Relaxed point defects in NSF (R-3)

Each is one defect in a periodic cell, named by the atoms that it adds and removes. Nearby atoms may have rearranged, and its site needn't be the most stable one. Unless it was free, the lattice is the bulk crystal's, which may come from another functional.

Sb in place of one S atom (F24N24S23Sb, charge +1), loosely relaxed in r2SCAN+rVV10:
72
Lattice="-5.0342 -8.7195 0 5.0342 -8.7195 0 0 -5.813 12.2099" pbc="T T T"
N -1.001 -12.755 0.004
N 0.521 -7.2 0.029
N 0.985 -4.591 0.009
S -1.059 -6.999 0.242
S -0.561 -4.227 0.193
S 1.6 -6.041 0.277
F 0.599 -1.638 1.059
F 1.126 -15.954 1.199
F 3.245 -8.296 1.195
F -0.662 -4.074 1.823
F -1.154 -7.078 1.876
F 1.708 -6.046 1.912
S -4.48 -10.243 2.697
S 1.057 -16.191 2.825
N -1.496 -11.227 2.836
S 3.442 -8.423 2.825
N 4.055 -9.889 2.934
N -3.517 -8.991 2.943
N 1.011 -10.395 3.009
N -0.509 -15.994 3.089
N 0.472 -12.999 3.107
S -0.525 -9.989 3.131
S -1.091 -12.719 3.186
S 1.59 -11.858 3.265
F 0.574 -7.486 4.153
F -1.75 -5.496 4.297
F 1.081 -4.423 4.27
F -0.697 -9.869 4.772
F -1.302 -12.644 4.873
F 1.763 -11.853 4.905
S 0.557 -7.416 5.793
N -0.789 -17.361 5.876
S -3.966 -13.342 5.896
S -1.564 -5.586 5.93
N 0.545 -16.841 5.987
N 1.527 -6.159 6.029
N -0.963 -7.061 6.086
Sb -0.649 -15.039 6.226
N -4.346 -10.533 6.222
N -0.486 -4.451 6.2
S -0.888 -18.87 6.296
S -3.424 -9.25 6.396
F 0.724 -13.878 7.09
F 1.092 -10.282 7.292
F -1.622 -11.473 7.391
F -1.149 -18.915 7.985
F -1.057 -15.544 8.028
F 1.793 -17.83 8.082
S 1.073 -10.342 8.904
S -1.577 -11.318 9.008
N 1.551 -11.907 9.062
N 3.533 -14.236 9.151
N -4.025 -13.369 9.229
N -0.478 -10.193 9.236
N 0.504 -7.256 9.231
S 0.598 -13.112 9.293
N -0.926 -12.798 9.304
S 4.503 -12.98 9.378
S -1.072 -7.031 9.409
S -3.448 -14.835 9.52
F 0.6 -19.088 10.349
F 1.126 -16.047 10.313
F -1.82 -17.109 10.363
F -0.668 -21.519 11.009
F 3.83 -15.854 11.046
F -3.402 -14.826 11.161
S 0.533 -18.935 11.984
S -1.614 -17.107 11.996
S 1.043 -16.165 11.96
N 1.498 -17.675 12.198
N -0.526 -15.951 12.177
N -1.514 -11.309 12.172

Sb in place of one S atom (F24N24S23Sb, charge +3), loosely relaxed in r2SCAN+rVV10:
72
Lattice="-5.0342 -8.7195 0 5.0342 -8.7195 0 0 -5.813 12.2099" pbc="T T T"
S -1.58 -11.317 0.048
N -0.506 -10.148 0.041
N 0.57 -7.246 0.047
N 1.046 -4.631 0.076
N -0.877 -12.762 0.246
S -1.02 -7.036 0.169
S -0.506 -4.263 0.164
S 1.643 -6.095 0.315
F 1.105 -16.039 1.092
F 0.434 -1.632 1.075
F 3.221 -8.435 1.296
F -1.207 -7.127 1.796
F -0.722 -4.108 1.786
F 1.763 -6.121 1.959
S 1.131 -16.215 2.701
S -4.461 -10.273 2.681
S -0.883 -12.884 2.774
N -1.423 -11.433 2.925
N 1.058 -10.482 2.901
N -3.463 -9.03 2.871
S 3.488 -8.418 2.893
N -0.428 -16.004 3.041
N 0.646 -13.104 2.992
S -0.471 -10.12 3.141
N 4.106 -9.887 3.11
S 1.722 -11.891 3.221
F 0.321 -7.564 3.889
F 0.922 -4.348 3.956
F -1.975 -5.687 4.447
F 1.751 -11.914 4.849
F -0.581 -10.071 4.771
F -1.276 -13.148 5.125
S 0.66 -7.454 5.484
N 1.602 -6.165 5.504
S 1.07 -4.644 5.547
N 0.503 -18.453 5.784
S 4.208 -10.453 5.868
Sb -0.848 -14.833 5.977
S -3.175 -9.087 5.981
S -1.497 -5.737 6.02
N -0.786 -7.165 6.093
N -0.425 -4.556 6.058
F 0.719 -13.963 6.735
F 1.096 -9.98 7.299
F -1.544 -11.503 7.447
F 4.014 -10.829 7.397
F -1.79 -14.267 7.528
F -2.859 -9.138 7.539
N -0.374 -16.713 8.167
N -1.407 -17.093 8.322
N 1.619 -11.768 8.858
S 1.069 -10.203 8.904
N 3.662 -14.201 9.137
S -1.514 -11.334 9.058
S 0.753 -12.997 9.244
N -0.467 -10.147 9.269
N 0.565 -7.277 9.332
N -3.884 -13.41 9.433
N -0.769 -12.751 9.417
S -1.009 -7.008 9.432
S 4.653 -12.983 9.46
S -3.365 -14.901 9.708
F 0.352 -18.974 10.309
F 1.071 -15.892 10.331
F -2.018 -17.28 10.703
F -0.658 -21.514 11.072
F 3.799 -15.807 11.057
F -3.399 -14.942 11.345
S 0.606 -18.91 11.931
S 1.066 -16.128 11.956
N 1.563 -17.644 12.056
N -1.449 -11.341 12.081

Sb in place of one S atom (F24N24S23Sb, atomic moments summing to 0.7 μB), loosely relaxed in r2SCAN+rVV10:
72
Lattice="-5.0342 -8.7195 0 5.0342 -8.7195 0 0 -5.813 12.2099" pbc="T T T"
N 1.507 -11.857 0.012
N -1.518 -5.466 0.032
N 0.984 -4.587 0.048
N 0.5 -7.191 0.175
S -0.555 -4.212 0.239
S -1.072 -6.971 0.316
S 1.591 -6.036 0.321
F 0.618 -1.626 1.039
F 1.089 -15.964 1.154
F 3.198 -8.341 1.209
F -0.627 -4.046 1.889
F -1.233 -7.023 1.968
F 1.773 -5.992 1.966
S -4.454 -10.243 2.68
S 1.05 -16.186 2.782
N -1.499 -11.192 2.779
S 3.443 -8.453 2.833
N 1.007 -10.367 2.943
N 4.082 -9.909 2.934
N -3.504 -8.976 2.91
N -0.517 -16.011 3.057
N 0.459 -12.964 3.107
S -0.523 -9.952 3.065
S -1.104 -12.673 3.177
S 1.585 -11.83 3.232
F 0.583 -7.471 4.187
F 1.08 -4.465 4.334
F -1.843 -5.48 4.433
F -0.712 -9.821 4.698
F -1.317 -12.559 4.847
F 1.784 -11.758 4.851
S 0.537 -7.452 5.837
N -0.95 -17.506 5.883
N 0.359 -16.922 5.897
Sb -0.718 -15.064 6.026
S -3.959 -13.384 5.968
N -0.98 -7.092 6.123
N 1.497 -6.202 6.112
S -1.57 -5.603 6.056
N 0.651 -19.303 6.295
N -0.472 -4.48 6.277
F 0.82 -13.955 6.407
S 4.09 -10.253 6.42
S -3.532 -9.249 6.354
F 1.164 -10.286 7.343
F -1.609 -11.392 7.372
F -0.909 -15.37 7.908
F 1.709 -17.66 7.999
F -1.07 -18.902 8.122
S -1.551 -11.321 9.048
S 1.121 -10.407 9.01
N 3.539 -14.298 9.182
N -4.054 -13.353 9.224
S 0.57 -13.192 9.223
N 1.565 -11.909 9.243
N -0.452 -10.175 9.244
N 0.561 -7.252 9.224
S 4.467 -13.012 9.405
N -0.989 -12.766 9.382
S -1.017 -7.085 9.41
S -3.417 -14.797 9.467
F -1.747 -17.084 10.294
F 1.16 -16.124 10.284
F 0.651 -19.113 10.371
F 4.364 -12.85 11.045
F 3.889 -15.926 11.052
F -3.297 -14.805 11.114
S -1.594 -17.093 11.926
S 1.06 -16.165 11.923
S 0.545 -18.927 11.994
N -0.507 -15.939 12.133
N -0.995 -18.553 12.172

Sb in place of one S atom (F24N24S23Sb, charge +2, atomic moments summing to 0.7 μB), loosely relaxed in r2SCAN+rVV10:
72
Lattice="-5.0342 -8.7195 0 5.0342 -8.7195 0 0 -5.813 12.2099" pbc="T T T"
S -1.598 -11.322 0.045
N -0.516 -10.157 0.081
N 0.529 -7.238 0.141
N 1.035 -4.635 0.056
N -0.912 -12.777 0.157
S -1.051 -7.013 0.237
S -0.51 -4.241 0.193
S 1.622 -6.094 0.327
F 0.468 -1.627 1.033
F 1.103 -15.971 1.092
F 3.235 -8.384 1.244
F -0.639 -4.068 1.837
F -1.254 -7.1 1.876
F 1.786 -6.06 1.983
S -4.457 -10.248 2.647
S 1.128 -16.2 2.701
S -0.87 -12.9 2.775
N -3.458 -9.01 2.829
S 3.501 -8.416 2.846
N -1.395 -11.446 2.936
N 1.084 -10.501 2.91
N -0.432 -15.99 3.032
N 0.663 -13.114 2.957
N 4.099 -9.885 3.043
S 1.746 -11.914 3.229
S -0.441 -10.132 3.16
F 0.367 -7.584 3.919
F 0.862 -4.266 4.118
F -1.912 -5.728 4.503
F 1.74 -11.956 4.846
F -0.54 -10.098 4.78
F -1.336 -13.301 5.007
S 0.686 -7.48 5.525
N 1.579 -6.159 5.562
N 0.491 -18.394 5.749
S 1.025 -4.648 5.695
Sb -0.951 -15.001 5.868
S 4.164 -10.365 5.901
S -3.159 -9.11 6.049
N -0.764 -7.248 6.128
S -1.512 -5.832 6.095
N -0.463 -4.636 6.217
F 0.784 -14.25 6.285
F 1.121 -9.968 7.237
F -1.503 -11.444 7.403
F 4.071 -10.796 7.438
F -1.629 -14.247 7.473
F -2.946 -9.168 7.636
N -0.338 -16.651 8.217
N -1.368 -17.055 8.339
N 1.588 -11.83 8.76
S 1.119 -10.285 8.861
S -1.49 -11.311 9.048
N 3.622 -14.231 9.177
S 0.68 -13.074 9.158
N -0.412 -10.13 9.245
N 0.603 -7.232 9.321
N -3.945 -13.339 9.369
S 4.576 -12.974 9.435
S -0.976 -7.024 9.44
N -0.837 -12.699 9.488
S -3.374 -14.804 9.666
F 0.385 -18.903 10.247
F 1.078 -15.895 10.38
F -2.069 -17.178 10.707
F -0.684 -21.475 11.061
F 3.842 -15.855 11.069
F -3.393 -14.816 11.309
S 0.585 -18.909 11.877
S 1.056 -16.13 11.998
N 1.54 -17.652 12.094
N -1.468 -11.308 12.175

Mn in place of one S atom (F24MnN24S23, charge +1, atomic moments summing to 2.1 μB), loosely relaxed in r2SCAN+rVV10:
72
Lattice="-5.0342 -8.7195 0 5.0342 -8.7195 0 0 -5.813 12.2099" pbc="T T T"
N 1.559 -11.88 0.011
N -0.928 -12.784 0.107
N -0.477 -10.172 0.136
N 0.536 -7.274 0.076
S -1.047 -7.087 0.188
S -0.557 -4.304 0.163
S 1.604 -6.108 0.271
F 0.518 -1.678 1.07
F 0.903 -16.003 1.419
F 3.359 -8.174 1.382
F -1.258 -7.225 1.827
F -0.671 -4.141 1.812
F 1.729 -6.057 1.925
S -4.562 -10.363 2.7
S 1.079 -16.343 2.996
N 0.965 -10.597 3.011
N 3.98 -9.985 2.958
N -3.554 -9.154 2.986
S 3.409 -8.505 2.972
N 0.66 -13.217 3.057
S -0.899 -13.086 3.103
S 1.707 -11.988 3.273
N -1.458 -11.648 3.288
S -0.539 -10.288 3.396
N -0.503 -16.134 3.452
F 0.415 -7.677 4.17
F 1.194 -4.484 4.185
F -1.723 -5.5 4.254
F 1.795 -11.997 4.891
F -0.527 -10.199 5.01
F -1.009 -13.933 5.101
Mn -0.67 -15.732 5.617
N 1.003 -16.324 5.71
N -1.509 -17.302 5.752
S -3.887 -13.424 5.813
S 0.49 -7.46 5.817
N 1.522 -6.257 5.913
S -1.547 -5.524 5.903
N -1.011 -7.014 6.122
N -0.4 -4.438 6.109
N 0.5 -18.762 6.253
S 1.599 -17.592 6.407
S -1.091 -18.593 6.515
F 0.716 -13.024 7.192
F -0.817 -15.301 7.303
F -1.849 -11.155 7.351
F 1.222 -10.135 7.399
F 1.577 -17.291 8.007
F -1.132 -18.25 8.108
S 0.583 -13.093 8.821
S -1.582 -11.294 8.982
S 1.074 -10.34 9.047
N 3.587 -14.217 9.121
N -3.971 -13.346 9.121
N -0.956 -12.757 9.062
N 1.53 -11.854 9.22
N -0.504 -10.141 9.212
N 0.565 -7.236 9.153
S 4.563 -12.969 9.325
S -3.375 -14.811 9.364
S -1.003 -7.01 9.38
F 0.565 -19 10.338
F -1.74 -17.115 10.491
F 1.153 -15.944 10.466
F -0.55 -21.505 10.964
F 3.94 -15.814 11.025
F -3.225 -14.809 11.009
S 0.595 -18.948 11.974
S -1.557 -17.133 12.113
S 1.097 -16.168 12.084
N -1.497 -11.39 12.151
N 0.987 -10.472 12.207

Mn in place of one S atom (F24MnN24S23, charge -1, atomic moments summing to 3.8 μB), loosely relaxed in r2SCAN+rVV10:
72
Lattice="-5.0342 -8.7195 0 5.0342 -8.7195 0 0 -5.813 12.2099" pbc="T T T"
N -1.009 -12.794 0.038
N -1.508 -5.539 0.033
N -0.534 -10.185 0.109
S -1.06 -7.058 0.216
S 1.598 -6.127 0.185
S -0.534 -4.292 0.25
F 3.294 -8.431 1.153
F 0.672 -1.762 1.175
F -3.863 -7.32 1.262
F 1.775 -6.158 1.831
F -1.12 -7.219 1.859
F -0.563 -4.189 1.902
S -4.49 -10.311 2.834
S 3.427 -8.5 2.819
S 1.04 -16.257 2.911
N 0.594 -13.185 2.958
N 4.041 -9.965 2.967
N -3.534 -9.054 3.048
N -0.539 -16.066 3.066
N 1.027 -10.576 3.083
S -0.965 -13.03 3.243
S 1.667 -12.029 3.235
N -1.452 -11.519 3.189
S -0.502 -10.241 3.377
F 1.35 -4.579 4.247
F 0.734 -7.658 4.26
F -1.514 -5.633 4.289
F -0.977 -13.342 4.91
F 1.828 -12.142 4.861
F -0.511 -10.109 5.007
N 3.301 -8.638 5.722
S -3.728 -13.442 5.894
S 0.759 -7.523 5.902
S -1.358 -5.643 5.931
N 0.472 -18.806 6.008
N 0.767 -16.155 5.962
N 1.787 -6.263 6.049
S 3.902 -9.981 6.14
S 1.433 -17.5 6.205
N -0.745 -7.093 6.18
N -0.245 -4.521 6.152
Mn -1.034 -15.722 6.316
F 0.545 -13.017 7.243
F -1.778 -11.097 7.332
F 1.107 -10.245 7.302
F -1.256 -18.714 7.885
F 1.655 -17.611 7.926
F -0.956 -14.968 8.008
S 0.423 -13.057 8.874
S 1.09 -10.327 8.945
S -1.609 -11.108 8.965
N 3.531 -14.255 9.082
N -4.066 -13.289 9.238
N -1.073 -12.595 9.17
N 1.453 -11.85 9.205
N -0.471 -10.015 9.188
N 0.569 -7.188 9.199
S 4.445 -12.966 9.323
S -1.019 -7.04 9.314
S -3.436 -14.73 9.525
F 0.51 -19.053 10.316
F 1.048 -16.01 10.395
F -1.838 -17.066 10.467
F 3.825 -15.905 10.954
F 4.265 -12.776 10.959
F -3.449 -14.754 11.183
S 0.517 -18.967 11.949
S 1.029 -16.193 12.017
S -1.624 -17.14 12.092
N 1.487 -17.715 12.18
N 0.506 -13.08 12.183
N 0.993 -10.473 12.208

Mn in place of one S atom (F24MnN24S23, charge -3, atomic moments summing to 3.8 μB), loosely relaxed in r2SCAN+rVV10:
72
Lattice="-5.0342 -8.7195 0 5.0342 -8.7195 0 0 -5.813 12.2099" pbc="T T T"
N -1.45 -5.432 0.108
N 1.048 -4.526 0.131
N -1.055 -12.694 0.153
S -0.979 -6.953 0.219
S 1.648 -5.988 0.33
S -0.495 -4.175 0.31
F -3.692 -7.358 0.943
F 2.979 -8.785 1.03
F -4.31 -10.234 1.213
F -1.039 -7.157 1.851
F 1.67 -6.102 1.968
F -0.565 -4.002 1.951
N -0.667 -15.963 2.39
S 0.907 -15.996 2.578
S 3.371 -8.445 2.635
N 0.472 -12.926 2.781
N -1.48 -11.097 2.903
S -4.411 -10.042 2.88
N 4.098 -9.801 3.036
N -3.589 -8.691 3.08
S 1.578 -11.901 3.153
N 1.07 -10.382 3.231
S -0.479 -9.956 3.228
S -1.087 -12.684 3.42
F -1.643 -5.68 4.201
F 1.113 -4.215 4.246
F 0.861 -7.336 4.251
F 0.09 -15.001 4.808
F 1.882 -12.127 4.815
F -0.611 -9.69 4.922
S -1.53 -5.606 5.848
N -1.462 -16.959 5.872
S -4.024 -13.108 5.889
S 0.801 -7.204 5.891
N 0.448 -18.812 5.994
S 3.873 -9.704 6.088
N -0.754 -6.975 6.129
N 1.635 -5.84 6.096
N -0.576 -4.346 6.062
S -3.391 -9.048 6.266
Mn -0.459 -15.474 6.496
N 1.346 -16.424 6.833
F 0.162 -13.664 7.056
F 0.864 -10.266 7.295
F -1.829 -11.445 7.65
F -1.266 -18.782 7.811
F -1.136 -15.634 8.189
N 1.425 -12.146 8.811
S 1.066 -10.594 8.896
F -2.562 -9.644 8.854
N 3.476 -14.366 8.98
S 0.343 -13.324 9.007
N 0.589 -7.2 9.071
S -1.004 -7.134 9.14
N -4.192 -13.288 9.188
S -1.721 -11.162 9.246
S 4.312 -13.047 9.314
S -3.465 -14.703 9.392
N -1.032 -12.848 9.429
N -0.384 -10.285 9.457
F 0.912 -16.364 10.069
F -2.034 -17.148 10.526
F 0.451 -19.315 10.559
F -1.233 -7.358 10.775
F -3.419 -14.764 11.047
F 4.112 -13 10.966
S 1.007 -16.21 11.707
N 1.458 -17.67 12.145
S -1.65 -17.051 12.138
N -0.515 -15.925 12.095
S 0.467 -18.926 12.186
N 0.59 -12.936 12.176

Mn in place of one S atom (F24MnN24S23, charge -2, atomic moments summing to 4.3 μB), loosely relaxed in r2SCAN+rVV10:
72
Lattice="-5.0342 -8.7195 0 5.0342 -8.7195 0 0 -5.813 12.2099" pbc="T T T"
S 0.528 -13.177 0.028
N -1.418 -5.523 0.031
N 1.517 -11.928 0.118
S -0.896 -7.029 0.137
S 1.704 -5.983 0.109
N -0.995 -12.77 0.223
S -0.504 -4.238 0.273
F -3.42 -7.669 0.824
F 3.057 -8.762 1.079
F -4.394 -10.406 1.377
F 1.903 -6.083 1.748
F -0.896 -7.235 1.779
F -0.526 -4.171 1.927
N -0.396 -15.97 2.175
S 1.145 -16.134 2.425
S 3.501 -8.27 2.614
S -4.454 -10.066 3.025
N 0.995 -10.378 3.088
N -3.482 -8.803 3.087
N 0.499 -12.989 3.223
N -1.514 -11.234 3.198
N 4.096 -9.629 3.188
S -0.537 -9.995 3.326
S 1.58 -11.845 3.357
S -1.086 -12.78 3.511
F 0.757 -7.3 4.278
F -1.789 -5.486 4.289
F 1.176 -4.285 4.362
F -1.061 -15.21 4.578
F 1.806 -11.783 4.991
F -0.526 -9.762 4.974
S 3.426 -14.238 5.938
S 0.648 -7.229 5.922
S -4.015 -13.157 6.009
N 0.431 -18.736 6.094
N 1.002 -16.115 6.111
N -0.906 -6.939 6.124
N -0.566 -4.324 6.147
N -1.633 -17.067 6.246
N 1.545 -5.93 6.232
S 1.486 -17.544 6.336
Mn -0.716 -15.442 6.352
F -0.475 -13.594 6.394
S 3.865 -9.774 6.378
F 1.018 -10.271 7.262
F -1.741 -11.215 7.355
F -1.15 -18.894 8.115
F 1.697 -17.719 8.066
F -0.707 -15.489 8.157
S 0.457 -13.223 8.914
S 1.077 -10.443 8.906
S -1.611 -11.286 8.995
N 3.506 -14.359 9.135
N 1.483 -11.965 9.067
N 0.556 -7.278 9.058
N -4.109 -13.371 9.199
N -1.072 -12.761 9.218
N -0.475 -10.178 9.242
S -3.428 -14.817 9.283
S -1.02 -7.146 9.274
S 4.416 -13.078 9.437
F 1.128 -16.288 10.323
F -1.782 -17.267 10.48
F 0.585 -19.31 10.627
F -3.184 -14.933 10.914
F -1.114 -7.349 10.922
F 4.345 -13.055 11.097
S 1.077 -16.251 11.955
S -1.594 -17.136 12.098
N 0.665 -12.971 12.059
N -0.483 -15.998 12.205
N 1.036 -10.352 12.206

Mn in place of one S atom (F24MnN24S23, atomic moments summing to 2.9 μB), loosely relaxed in r2SCAN+rVV10:
72
Lattice="-5.0342 -8.7195 0 5.0342 -8.7195 0 0 -5.813 12.2099" pbc="T T T"
N 1.537 -11.894 0.024
N -0.954 -12.799 0.079
N 0.511 -7.275 0.065
N -0.495 -10.186 0.161
S -1.068 -7.066 0.194
S -0.544 -4.295 0.186
S 1.589 -6.119 0.272
F 0.573 -1.641 1.165
F 3.293 -8.218 1.431
F 0.799 -15.925 1.53
F -1.275 -7.218 1.827
F -0.631 -4.14 1.833
F 1.701 -6.076 1.922
S -4.541 -10.305 2.811
N 0.647 -13.217 3.011
N 3.986 -9.976 3.018
S 3.328 -8.53 3.041
S 0.959 -16.257 3.129
N 1.006 -10.6 3.08
N -3.607 -9.046 3.099
S -0.915 -13.087 3.211
S 1.699 -12.028 3.262
N -1.436 -11.609 3.287
S -0.512 -10.291 3.435
N -0.652 -16.106 3.528
F 0.466 -7.733 4.087
F 1.252 -4.427 4.083
F -1.582 -5.589 4.252
F 1.855 -12.092 4.886
F -0.967 -13.605 4.962
F -0.483 -10.194 5.06
Mn -0.906 -15.706 5.667
S -3.744 -13.435 5.704
S 0.671 -7.503 5.721
N 1.712 -6.274 5.684
N 0.857 -16.171 5.756
N 3.373 -8.619 5.816
S -1.384 -5.588 5.89
N -0.793 -7.051 6.135
N -0.237 -4.495 6.08
N 0.528 -18.786 6.195
S 1.469 -17.48 6.299
S -1.062 -18.636 6.39
F 0.703 -13.074 7.203
F -1.048 -15.162 7.325
F -1.785 -11.134 7.355
F 1.167 -10.191 7.385
F 1.54 -17.279 7.961
F -1.155 -18.462 8.06
S 0.566 -13.114 8.832
S -1.566 -11.268 8.977
S 1.102 -10.365 9.022
N 3.619 -14.255 9.055
N -3.955 -13.358 9.145
N -0.964 -12.747 9.072
N 0.619 -7.247 9.144
N 1.537 -11.886 9.205
S 4.569 -12.988 9.283
N -0.473 -10.142 9.251
S -0.961 -7.045 9.311
S -3.348 -14.813 9.42
F 0.575 -19.018 10.341
F -1.752 -17.083 10.489
F 1.128 -15.956 10.483
F -0.603 -21.521 10.922
F -1.11 -7.155 10.954
F -3.299 -14.808 11.077
S 0.573 -18.961 11.976
S -1.573 -17.145 12.116
S 1.077 -16.184 12.101
N -1.507 -11.365 12.174
N 0.993 -10.476 12.206

Mn in place of one S atom (F24MnN24S23, charge +2, atomic moments summing to 1.2 μB), loosely relaxed in r2SCAN+rVV10:
72
Lattice="-5.0342 -8.7195 0 5.0342 -8.7195 0 0 -5.813 12.2099" pbc="T T T"
N -0.899 -12.77 0.104
N -0.474 -10.158 0.056
N 0.52 -7.261 0.077
S -1.059 -7.048 0.185
S -0.532 -4.275 0.159
S 1.599 -6.105 0.272
F 0.592 -1.61 1.156
F 0.903 -16.024 1.517
F 3.381 -8.165 1.485
F -1.285 -7.197 1.825
F -0.644 -4.086 1.809
F 1.728 -6.053 1.926
S -4.521 -10.371 2.767
S -0.919 -12.988 2.897
N 0.977 -10.549 2.944
N 0.623 -13.166 3.038
N 4.022 -9.993 3.038
S 1.102 -16.341 3.078
N -1.475 -11.552 3.078
N -3.521 -9.145 3.122
S 3.422 -8.523 3.051
S 1.699 -11.942 3.238
S -0.533 -10.201 3.269
N -0.486 -16.142 3.557
F 0.364 -7.683 4.161
F -1.759 -5.433 4.239
F 1.235 -4.528 4.232
F 1.75 -11.947 4.851
F -0.606 -10.197 4.884
F -1.032 -14.098 5.161
Mn -0.635 -15.762 5.693
N -1.433 -17.33 5.821
N 0.955 -16.241 5.847
S 0.386 -7.493 5.815
S 3.448 -14.205 5.889
S -3.891 -13.482 5.853
N 1.448 -6.325 5.963
N -1.114 -7.005 6.079
N -0.406 -4.445 6.117
N 0.51 -18.834 6.17
S -3.388 -9.099 6.309
S 3.919 -9.935 6.543
F 0.713 -13.052 7.193
F -1.872 -11.112 7.323
F -0.93 -15.32 7.35
F 1.289 -10.106 7.409
F 1.735 -17.335 7.825
F -0.972 -18.384 8.12
S 0.578 -13.085 8.827
N -0.968 -12.742 9.04
S -1.579 -11.281 8.977
S 1.078 -10.332 9.062
N 3.572 -14.215 9.152
N -3.979 -13.353 9.162
N 1.524 -11.851 9.222
N -0.5 -10.125 9.183
N 0.544 -7.243 9.185
S -3.391 -14.821 9.396
S 4.554 -12.974 9.366
S -1.018 -7.005 9.422
F 0.564 -19.02 10.328
F 1.148 -15.967 10.379
F -1.735 -17.168 10.45
F -0.559 -21.509 11.004
F -3.231 -14.836 11.041
F 3.925 -15.799 11.068
S 0.626 -18.935 11.96
S 1.102 -16.147 12.002
S -1.55 -17.128 12.067
N 1.578 -17.667 12.169
N -1.495 -11.345 12.155
N 1.008 -10.459 12.203

Co in place of one S atom (CoF24N24S23, charge -1, atomic moments summing to 1.9 μB), loosely relaxed in r2SCAN+rVV10:
72
Lattice="-5.0342 -8.7195 0 5.0342 -8.7195 0 0 -5.813 12.2099" pbc="T T T"
N -1.008 -12.789 0.029
N 1.496 -11.917 0.011
N -0.514 -10.184 0.039
S -1.053 -7.054 0.203
S 1.595 -6.101 0.203
S -0.553 -4.283 0.204
F 0.596 -1.688 1.116
F 1.154 -16.018 1.235
F 3.233 -8.38 1.229
F -1.132 -7.191 1.847
F 1.745 -6.102 1.847
F -0.61 -4.146 1.851
S -4.486 -10.285 2.78
S 1.06 -16.237 2.885
S 3.444 -8.458 2.882
N 0.54 -13.124 3.019
N 4.052 -9.927 3.003
N -3.519 -9.039 2.998
N -0.507 -16.033 3.095
N -1.479 -11.405 3.102
N 1.017 -10.517 3.052
S -1.024 -12.923 3.277
S 1.625 -11.979 3.264
S -0.514 -10.146 3.3
F 0.71 -7.501 4.255
F -1.72 -5.596 4.259
F 1.162 -4.415 4.269
F -1.085 -13.105 4.918
F 1.764 -12.023 4.9
F -0.542 -9.992 4.933
N -1.522 -17.251 5.95
S -3.977 -13.279 5.916
S 0.665 -7.353 5.904
S -1.556 -5.619 5.908
N 0.523 -18.955 5.963
N 1.025 -16.333 5.967
N -0.884 -7.049 6.127
N 1.581 -6.058 6.114
N -0.519 -4.427 6.125
S 3.972 -9.975 6.18
S -3.459 -9.023 6.197
Co -0.573 -15.918 6.659
F 0.585 -13.19 7.298
F -1.691 -11.273 7.264
F 1.15 -10.274 7.258
F -1.133 -18.94 7.889
F 1.765 -17.87 7.92
F -0.781 -15.195 8.277
S 0.483 -13.108 8.941
S -1.587 -11.206 8.904
S 1.085 -10.352 8.902
N 3.484 -14.266 9.126
N -0.481 -10.073 9.113
N 0.519 -7.209 9.144
N -4.111 -13.306 9.165
N -1.029 -12.671 9.189
N 1.484 -11.865 9.179
S -1.06 -7.05 9.333
S -3.464 -14.752 9.385
S 4.411 -12.982 9.354
F 0.569 -19.111 10.361
F -1.793 -17.109 10.401
F 1.122 -16.086 10.368
F 3.86 -15.921 10.98
F -3.33 -14.777 11.038
F 4.321 -12.841 11.004
S 0.522 -18.979 11.995
S -1.61 -17.135 12.029
S 1.054 -16.212 11.999
N 0.518 -13.068 12.193
N -1.513 -11.356 12.202
N 0.98 -10.455 12.188

Co in place of one S atom (CoF24N24S23, charge +1, atomic moments summing to 2.2 μB), loosely relaxed in r2SCAN+rVV10:
72
Lattice="-5.0342 -8.7195 0 5.0342 -8.7195 0 0 -5.813 12.2099" pbc="T T T"
N -0.998 -12.85 0.043
N -0.512 -10.244 0.046
N 1.036 -4.694 0.053
S 1.669 -6.152 0.203
N -1.447 -5.621 0.154
S -0.963 -7.138 0.287
S -0.499 -4.35 0.332
F 3.275 -8.652 1.086
F -3.664 -7.511 1.089
F 0.63 -1.716 1.237
F 1.865 -6.228 1.847
F -0.963 -7.33 1.928
F -0.49 -4.208 1.981
S 1.105 -16.242 2.705
N -0.469 -16.01 2.742
S 3.476 -8.449 2.696
N 0.649 -13.144 2.932
S -4.463 -10.284 2.865
S -0.917 -13.006 3.106
N 1.044 -10.53 3.106
N 4.08 -9.885 3.102
N -3.501 -9.021 3.089
N -1.421 -11.515 3.175
S 1.703 -11.977 3.251
S -0.492 -10.204 3.351
F 1.291 -4.53 4.114
F -1.54 -5.611 4.297
F 1.002 -7.503 4.414
F -1.017 -13.456 4.876
F 1.815 -12.118 4.889
F -0.566 -10.062 4.983
N -1.091 -16.936 5.728
N 0.105 -16.366 5.685
S -3.757 -13.123 5.739
S -1.306 -5.515 5.912
S 0.923 -7.228 6.019
N -0.281 -4.296 6.027
N -3.198 -14.603 6.131
N 0.556 -18.775 6.212
S 1.374 -17.418 6.176
N -0.611 -6.912 6.225
S -1.019 -18.544 6.264
Co -1.145 -14.797 6.51
F 0.177 -13.295 7.145
F 0.874 -10.179 7.34
F -2.064 -11.231 7.641
F 1.521 -16.948 7.721
F -1.367 -18.346 7.839
F -0.927 -15.48 8.175
S 0.369 -13.193 8.938
N 1.372 -11.967 8.993
S 0.94 -10.419 8.966
N 3.494 -14.321 9.13
N -4.089 -13.399 9.236
S -1.71 -11.316 9.249
N 0.514 -7.292 9.206
N -1.115 -12.803 9.318
S 4.433 -13.053 9.384
N -0.583 -10.197 9.38
S -1.065 -7.108 9.378
S -3.46 -14.851 9.508
F 0.4 -19.091 10.215
F 1.059 -16.05 10.313
F -1.889 -17.172 10.469
F 3.825 -15.964 11.007
F 4.301 -12.885 11.015
F -3.412 -14.874 11.147
S 0.508 -19.024 11.87
S 1.045 -16.257 11.939
N 1.498 -17.788 12.059
S -1.619 -17.194 12.084
N 0.595 -13.121 12.178
